Relaxed structures: Pm-3m BaSnO3(100) on Fd-3m Si(110)

6 cells of BaSnO3(100) on 5 of Si(110), with [012] along [1-11]; the film is strained by +4.1% and −1.8% in the plane and −0.4% along its normal. The learned potential PET-MAD placed the film on the substrate, for up to three pairs of terminations. DFT then relaxed up to 6 Å on each side of the interface, with the rest of the substrate held and the rest of the film rigid, and the same atoms of each slab alone.

The interface (30 Ba, 10 H, 90 O, 120 Si and 30 Sn atoms), relaxed in r2SCAN+rVV10:
280
Lattice="-7.6806 5.431 0 -3.8403 -10.862 0 0 0 56" pbc="T T F"
H -3.832 -8.639 6.518
H -9.589 -6.282 6.518
H -5.749 -6.282 6.518
H -7.672 -3.208 6.518
H -3.832 -3.208 6.518
H -9.589 -0.851 6.518
H -5.749 -0.851 6.518
H -1.909 -0.851 6.518
H -7.672 2.223 6.518
H -3.832 2.223 6.518
Si -3.832 -9.507 7.734
Si -9.593 -5.411 7.733
Si -5.753 -5.411 7.733
Si -1.913 -5.411 7.733
Si -7.672 -4.076 7.734
Si -3.832 -4.076 7.734
Si -5.753 0.02 7.733
Si -1.913 0.02 7.733
Si -7.672 1.355 7.734
Si -3.832 1.355 7.734
Si -7.675 -8.139 9.634
Si -3.834 -8.139 9.634
Si -9.594 -6.785 9.633
Si -5.754 -6.785 9.633
Si -7.675 -2.708 9.634
Si -3.834 -2.708 9.634
Si -9.594 -1.354 9.633
Si -5.754 -1.354 9.633
Si -1.913 -1.354 9.633
Si -7.675 2.723 9.634
Si -3.836 -9.503 11.546
Si -9.598 -5.427 11.548
Si -5.758 -5.427 11.548
Si -1.918 -5.427 11.548
Si -7.677 -4.072 11.546
Si -3.836 -4.072 11.546
Si -5.758 0.004 11.548
Si -1.918 0.004 11.548
Si -7.677 1.359 11.546
Si -3.836 1.359 11.546
Si -3.84 -8.147 13.461
Si -5.76 -6.789 13.461
Si -7.681 -2.716 13.461
Si -3.84 -2.716 13.461
Si -9.601 -1.358 13.461
Si -5.76 -1.358 13.461
Si -1.92 -1.358 13.461
Si -7.681 2.716 13.461
Si -3.84 2.716 13.461
Si -5.76 4.073 13.461
Si -3.84 -9.504 15.381
Si -9.601 -5.431 15.381
Si -5.76 -5.431 15.381
Si -1.92 -5.431 15.381
Si -7.681 -4.073 15.381
Si -3.84 -4.073 15.381
Si -5.76 0 15.381
Si -1.92 0 15.381
Si -7.681 1.358 15.381
Si -3.84 1.358 15.381
Si -3.84 -8.147 17.301
Si -5.76 -6.789 17.301
Si -7.681 -2.716 17.301
Si -3.84 -2.716 17.301
Si -9.601 -1.358 17.301
Si -5.76 -1.358 17.301
Si -1.92 -1.358 17.301
Si -7.681 2.716 17.301
Si -3.84 2.715 17.301
Si -5.76 4.073 17.301
Si -3.84 -9.504 19.221
Si -9.601 -5.431 19.221
Si -5.76 -5.431 19.221
Si -1.92 -5.431 19.221
Si -7.681 -4.073 19.221
Si -3.84 -4.073 19.221
Si -5.76 0 19.221
Si -1.92 0 19.221
Si -7.681 1.358 19.221
Si -3.84 1.358 19.221
Si -3.84 -8.147 21.142
Si -5.76 -6.789 21.142
Si -7.681 -2.716 21.142
Si -3.84 -2.716 21.142
Si -9.601 -1.358 21.142
Si -5.76 -1.358 21.142
Si -1.92 -1.358 21.142
Si -7.681 2.716 21.142
Si -3.84 2.715 21.142
Si -5.76 4.073 21.142
Si -3.84 -9.504 23.062
Si -9.601 -5.431 23.062
Si -5.76 -5.431 23.062
Si -1.92 -5.431 23.062
Si -7.681 -4.073 23.062
Si -3.84 -4.073 23.062
Si -5.76 0 23.062
Si -1.92 0 23.062
Si -7.681 1.358 23.062
Si -3.84 1.358 23.062
Si -7.71 -8.108 24.921
Si -5.77 -6.809 24.944
Si -3.832 -2.697 24.945
Si -1.893 -1.398 24.921
Si -3.825 -8.142 25.012
Si -9.62 -6.762 25.021
Si -7.698 -2.72 24.992
Si -9.584 -1.355 24.992
Si -5.777 -1.363 25.012
Si -7.663 2.687 25.022
Si -5.807 -5.331 26.742
Si -3.795 -4.176 26.743
Si -1.914 0.056 26.728
Si -3.849 1.299 26.728
Si -3.823 -9.543 26.929
Si -5.78 0.036 26.931
Si -9.59 -5.45 27.005
Si -7.727 -4.013 26.959
Si -9.556 -0.064 26.96
Si -7.693 1.373 27.006
Si -7.629 -8.121 28.492
Si -5.807 -6.715 28.548
Si -3.795 -2.793 28.55
Si -1.974 -1.388 28.492
Si -3.963 -8.107 28.762
Si -5.64 -1.401 28.764
Si -7.627 -2.647 28.912
Si -9.656 -1.43 28.913
Si -7.75 2.823 28.899
Si -5.692 3.962 28.899
O -5.776 -5.954 30.019
O -3.825 -3.554 30.021
O -4.306 -8.314 30.425
O -9.097 -6.393 30.427
O -2.296 -6.105 30.392
O -7.307 -3.405 30.39
O -5.298 -1.196 30.427
O -8.186 2.316 30.428
Sn -9.919 -4.532 30.95
Sn -7.364 0.454 30.948
Sn -1.851 -0.917 31.021
Sn -3.909 2.267 31.021
Sn -4.138 -6.369 31.139
Sn -5.465 -3.144 31.138
O -5.707 1.534 31.433
O -7.735 5.248 31.434
O -2.881 0.674 31.602
O -4.801 -4.756 32.093
O -7.623 -8.069 33.018
O -3.656 -6.922 33.008
O -9.486 -4.689 33.045
O -5.948 -2.591 33.008
O -1.979 -1.445 33.017
O -7.795 0.607 33.044
Ba -6.721 3.391 33.077
Ba -6.926 -5.604 33.246
Ba -2.675 -3.91 33.245
Ba -8.641 -2.041 33.206
Ba -4.836 -9.303 33.255
Ba -4.767 -0.209 33.254
O -4.801 -4.757 35.052
O -7.668 -3.842 35.138
O -9.614 -0.24 35.138
O -2.881 0.674 35.069
O -5.747 1.563 35.103
O -7.696 5.217 35.103
O -5.763 -7.431 35.156
O -8.689 -6.557 35.178
Sn -3.85 -6.575 35.178
Sn -9.627 -4.749 35.184
O -10.546 -2.939 35.207
Sn -5.752 -2.938 35.178
O -3.838 -2.082 35.156
Sn -1.913 -1.162 35.176
O -6.736 -1.143 35.207
Sn -7.655 0.667 35.184
O -8.594 2.475 35.177
Sn -3.849 2.511 35.176
Ba -4.801 -9.282 37.239
O -3.841 -6.567 37.239
Ba -6.721 -5.662 37.239
O -9.601 -4.756 37.239
Ba -2.881 -3.851 37.239
O -5.761 -2.946 37.239
Ba -8.641 -2.041 37.239
O -1.921 -1.136 37.239
Ba -4.801 -0.231 37.239
O -7.681 0.675 37.239
O -3.841 2.485 37.239
Ba -6.721 3.39 37.239
O -5.761 -7.472 39.293
O -8.641 -6.567 39.293
Sn -3.841 -6.567 39.293
Sn -9.601 -4.756 39.293
O -4.801 -4.756 39.293
O -7.681 -3.851 39.293
O -10.561 -2.946 39.293
Sn -5.761 -2.946 39.293
O -3.841 -2.041 39.293
O -6.721 -1.136 39.293
Sn -1.921 -1.136 39.293
O -9.601 -0.231 39.293
Sn -7.681 0.675 39.293
O -2.881 0.675 39.293
O -5.761 1.58 39.293
O -8.641 2.485 39.293
Sn -3.841 2.485 39.293
O -7.681 5.2 39.293
Ba -4.801 -9.282 41.346
O -3.841 -6.567 41.346
Ba -6.721 -5.662 41.346
O -9.601 -4.756 41.346
Ba -2.881 -3.851 41.346
O -5.761 -2.946 41.346
Ba -8.641 -2.041 41.346
O -1.921 -1.136 41.346
Ba -4.801 -0.231 41.346
O -7.681 0.675 41.346
O -3.841 2.485 41.346
Ba -6.721 3.39 41.346
O -5.761 -7.472 43.399
O -8.641 -6.567 43.399
Sn -3.841 -6.567 43.399
Sn -9.601 -4.756 43.399
O -4.801 -4.756 43.399
O -7.681 -3.851 43.399
O -10.561 -2.946 43.399
Sn -5.761 -2.946 43.399
O -3.841 -2.041 43.399
O -6.721 -1.136 43.399
Sn -1.921 -1.136 43.399
O -9.601 -0.231 43.399
Sn -7.681 0.675 43.399
O -2.881 0.675 43.399
O -5.761 1.58 43.399
O -8.641 2.485 43.399
Sn -3.841 2.485 43.399
O -7.681 5.2 43.399
Ba -4.801 -9.285 45.418
Ba -6.721 -5.665 45.418
Ba -2.881 -3.854 45.418
Ba -8.641 -2.044 45.418
Ba -4.801 -0.234 45.418
Ba -6.721 3.387 45.418
O -3.844 -6.568 45.45
O -9.604 -4.758 45.45
O -5.764 -2.947 45.45
O -1.923 -1.137 45.45
O -7.684 0.673 45.45
O -3.844 2.484 45.45
O -5.762 -7.474 47.493
O -8.642 -6.569 47.476
Sn -3.841 -6.569 47.509
Sn -9.602 -4.759 47.509
O -4.801 -4.759 47.476
O -7.682 -3.854 47.493
O -10.562 -2.948 47.476
Sn -5.761 -2.948 47.509
O -3.842 -2.043 47.493
O -6.721 -1.138 47.476
Sn -1.921 -1.138 47.509
O -9.602 -0.233 47.493
Sn -7.681 0.672 47.509
O -2.881 0.672 47.476
O -5.762 1.577 47.493
O -8.642 2.483 47.476
Sn -3.841 2.483 47.509
O -7.682 5.198 47.493
Ba -4.798 -9.286 49.397
Ba -6.718 -5.665 49.397
Ba -2.878 -3.855 49.397
Ba -8.638 -2.044 49.397
Ba -4.798 -0.234 49.397
Ba -6.718 3.387 49.397
O -3.846 -6.571 49.539
O -9.607 -4.761 49.539
O -5.766 -2.951 49.539
O -1.926 -1.14 49.539
O -7.686 0.67 49.539
O -3.846 2.48 49.539

The strained slab of Pm-3m BaSnO3(100) alone (30 Ba, 90 O and 30 Sn atoms), relaxed in r2SCAN+rVV10:
150
Lattice="-7.6806 5.431 0 -3.8403 -10.862 0 0 0 32" pbc="T T F"
O -8.64 -6.569 6.786
Sn -3.839 -6.569 6.831
Sn -9.6 -4.759 6.831
O -4.8 -4.759 6.786
O -10.56 -2.949 6.786
Sn -5.759 -2.949 6.831
O -6.72 -1.138 6.786
Sn -1.919 -1.138 6.831
Sn -7.68 0.672 6.831
O -2.879 0.672 6.786
O -8.64 2.482 6.786
Sn -3.839 2.482 6.831
O -5.759 -7.475 6.864
O -7.68 -3.854 6.864
O -3.839 -2.044 6.864
O -9.6 -0.233 6.864
O -5.759 1.577 6.864
O -7.68 5.198 6.864
Ba -4.799 -9.285 8.796
O -3.84 -6.569 8.84
Ba -6.719 -5.664 8.796
O -9.6 -4.759 8.84
Ba -2.878 -3.854 8.796
O -5.76 -2.948 8.84
Ba -8.639 -2.044 8.796
O -1.92 -1.138 8.84
Ba -4.799 -0.233 8.796
O -7.68 0.672 8.84
O -3.84 2.483 8.84
Ba -6.719 3.387 8.796
O -5.759 -7.474 10.888
O -8.64 -6.569 10.88
Sn -3.839 -6.569 10.892
Sn -9.6 -4.758 10.892
O -4.799 -4.758 10.88
O -7.68 -3.853 10.888
O -10.56 -2.948 10.88
Sn -5.759 -2.948 10.892
O -3.839 -2.043 10.888
O -6.719 -1.138 10.88
Sn -1.919 -1.138 10.892
O -9.6 -0.232 10.888
Sn -7.68 0.673 10.892
O -2.879 0.673 10.88
O -5.76 1.578 10.888
O -8.64 2.483 10.88
Sn -3.839 2.483 10.892
O -7.68 5.199 10.888
Ba -4.799 -9.283 12.933
O -3.839 -6.568 12.933
Ba -6.719 -5.663 12.933
O -9.6 -4.758 12.933
Ba -2.879 -3.852 12.933
O -5.759 -2.947 12.933
Ba -8.639 -2.042 12.933
O -1.919 -1.137 12.933
Ba -4.799 -0.232 12.933
O -7.679 0.673 12.933
O -3.839 2.484 12.933
Ba -6.719 3.389 12.933
O -5.759 -7.473 14.986
O -8.639 -6.568 14.986
Sn -3.839 -6.568 14.986
Sn -9.6 -4.758 14.986
O -4.799 -4.758 14.986
O -7.679 -3.852 14.986
O -10.56 -2.947 14.986
Sn -5.759 -2.947 14.986
O -3.839 -2.042 14.986
O -6.719 -1.137 14.986
Sn -1.919 -1.137 14.986
O -9.6 -0.232 14.986
Sn -7.679 0.673 14.986
O -2.879 0.673 14.986
O -5.759 1.579 14.986
O -8.639 2.484 14.986
Sn -3.839 2.484 14.986
O -7.679 5.199 14.986
Ba -4.799 -9.283 17.039
O -3.839 -6.568 17.039
Ba -6.719 -5.663 17.039
O -9.6 -4.758 17.039
Ba -2.879 -3.852 17.039
O -5.759 -2.947 17.039
Ba -8.639 -2.042 17.039
O -1.919 -1.137 17.039
Ba -4.799 -0.232 17.039
O -7.679 0.673 17.039
O -3.839 2.484 17.039
Ba -6.719 3.389 17.039
O -5.759 -7.473 19.093
O -8.639 -6.568 19.093
Sn -3.839 -6.568 19.093
Sn -9.6 -4.758 19.093
O -4.799 -4.758 19.093
O -7.679 -3.852 19.093
O -10.56 -2.947 19.093
Sn -5.759 -2.947 19.093
O -3.839 -2.042 19.093
O -6.719 -1.137 19.093
Sn -1.919 -1.137 19.093
O -9.6 -0.232 19.093
Sn -7.679 0.673 19.093
O -2.879 0.673 19.093
O -5.759 1.579 19.093
O -8.639 2.484 19.093
Sn -3.839 2.484 19.093
O -7.679 5.199 19.093
Ba -4.799 -9.286 21.111
O -3.842 -6.569 21.144
Ba -6.719 -5.666 21.111
O -9.602 -4.759 21.144
Ba -2.879 -3.855 21.111
O -5.762 -2.948 21.144
Ba -8.639 -2.045 21.111
O -1.922 -1.138 21.144
Ba -4.799 -0.235 21.111
O -7.682 0.672 21.144
O -3.842 2.483 21.144
Ba -6.719 3.386 21.111
O -5.76 -7.475 23.187
O -8.64 -6.57 23.169
Sn -3.839 -6.57 23.203
Sn -9.6 -4.76 23.203
O -4.8 -4.76 23.169
O -7.681 -3.855 23.187
O -10.56 -2.95 23.169
Sn -5.76 -2.95 23.203
O -3.84 -2.044 23.187
O -6.72 -1.139 23.169
Sn -1.919 -1.139 23.203
O -9.601 -0.234 23.187
Sn -7.68 0.671 23.203
O -2.879 0.671 23.169
O -5.76 1.576 23.187
O -8.64 2.481 23.169
Sn -3.839 2.482 23.203
O -7.681 5.197 23.187
Ba -4.796 -9.287 25.09
Ba -6.716 -5.666 25.09
Ba -2.876 -3.856 25.09
Ba -8.636 -2.045 25.09
Ba -4.796 -0.235 25.09
Ba -6.716 3.386 25.09
O -3.844 -6.572 25.232
O -9.605 -4.762 25.232
O -5.764 -2.952 25.232
O -1.924 -1.141 25.232
O -7.685 0.669 25.232
O -3.844 2.479 25.232
